Relaxed crystal structures

BaLaAlTiO6 (F-43m), relaxed in r2SCAN:
{"group": "F-43m", "cell": {"a": 7.789}, "sites": [["Al", "4a", 0, 0, 0], ["Ti", "4b", 0.5, 0.5, 0.5], ["Ba", "4c", 0.25, 0.25, 0.25], ["La", "4d", 0.75, 0.75, 0.75], ["O", "24f", 0.2474, 0, 0]]}

SrLa2Al2TiO9 (P3c1), relaxed in r2SCAN:
{"group": "P3c1", "cell": {"a": 5.418, "c": 13.255}, "sites": [["Ti", "2a", 0, 0, 0], ["Al", "2b", "1/3", "2/3", 0.1661], ["Al", "2c", "2/3", "1/3", 0.3268], ["La", "2a", 0, 0, 0.2476], ["Sr", "2c", "2/3", "1/3", 0.0826], ["La", "2b", "1/3", "2/3", 0.4113], ["O", "6d", 0.5317, -0.0042, 0.249], ["O", "6d", 0.1929, 0.3378, 0.5813], ["O", "6d", 0.8664, 0.6659, 0.91]]}

CaLa2Al2TiO9 (P3c1), relaxed in r2SCAN:
{"group": "P3c1", "cell": {"a": 5.39, "c": 13.173}, "sites": [["Ti", "2a", 0, 0, 0], ["Al", "2b", "1/3", "2/3", 0.1653], ["Al", "2c", "2/3", "1/3", 0.3269], ["La", "2a", 0, 0, 0.2468], ["Ca", "2c", "2/3", "1/3", 0.0868], ["La", "2b", "1/3", "2/3", 0.413], ["O", "6d", 0.5415, -0.0017, 0.2471], ["O", "6d", 0.2204, 0.3383, 0.5809], ["O", "6d", 0.874, 0.6649, 0.9106]]}

BaAc2Al2TiO9 (P3m1), relaxed in r2SCAN:
{"group": "P3m1", "cell": {"a": 5.525, "c": 6.77}, "sites": [["Ti", "1a", 0, 0, 0], ["Al", "1b", "1/3", "2/3", 0.3357], ["Al", "1c", "2/3", "1/3", 0.6555], ["Ac", "1a", 0, 0, 0.4952], ["Ba", "1c", "2/3", "1/3", 0.1657], ["Ac", "1b", "1/3", "2/3", 0.8269], ["O", "3d", 0.4971, 0.5029, 0.502], ["O", "3d", 0.1681, 0.8319, 0.1641], ["O", "3d", 0.8342, 0.1658, 0.8216]]}

BaLa2Al2TiO9 (P3c1), relaxed in r2SCAN:
{"group": "P3c1", "cell": {"a": 5.469, "c": 13.365}, "sites": [["Ti", "2a", 0, 0, 0], ["Al", "2b", "1/3", "2/3", 0.1666], ["Al", "2c", "2/3", "1/3", 0.3272], ["La", "2a", 0, 0, 0.2495], ["Ba", "2c", "2/3", "1/3", 0.0818], ["La", "2b", "1/3", "2/3", 0.4092], ["O", "6d", 0.5255, -0.008, 0.2513], ["O", "6d", 0.179, 0.3369, 0.5812], ["O", "6d", 0.8642, 0.6698, 0.9082]]}

BaAc2Al2TiO9 (Cmmm), relaxed in r2SCAN:
{"group": "Cmmm", "cell": {"a": 16.574, "b": 5.516, "c": 3.922}, "sites": [["Ti", "2a", 0, 0, 0], ["Al", "4g", 0.3323, 0, 0], ["Ba", "2c", 0.5, 0, 0.5], ["Ac", "4h", 0.1695, 0, 0.5], ["O", "2d", 0, 0, 0.5], ["O", "4h", 0.3292, 0, 0.5], ["O", "8p", 0.0867, 0.2453, 0], ["O", "4e", 0.25, 0.25, 0]]}

BaAc2Al2TiO9 (P63/mmc), relaxed in r2SCAN:
{"group": "P6_3/mmc", "cell": {"a": 5.562, "c": 13.592}, "sites": [["Ba", "2b", 0, 0, 0.25], ["Ac", "4f", "1/3", "2/3", 0.1003], ["Ti", "2a", 0, 0, 0], ["Al", "4f", "1/3", "2/3", 0.8417], ["O", "6h", 0.5126, 0.0252, 0.25], ["O", "12k", 0.8298, 0.6596, 0.0799]]}

SrLa2Al2TiO9 (P63/mmc), relaxed in r2SCAN:
{"group": "P6_3/mmc", "cell": {"a": 5.44, "c": 13.381}, "sites": [["Sr", "2b", 0, 0, 0.25], ["La", "4f", "1/3", "2/3", 0.1045], ["Ti", "2a", 0, 0, 0], ["Al", "4f", "1/3", "2/3", 0.8423], ["O", "6h", 0.5083, 0.0166, 0.25], ["O", "12k", 0.8309, 0.6618, 0.0823]]}
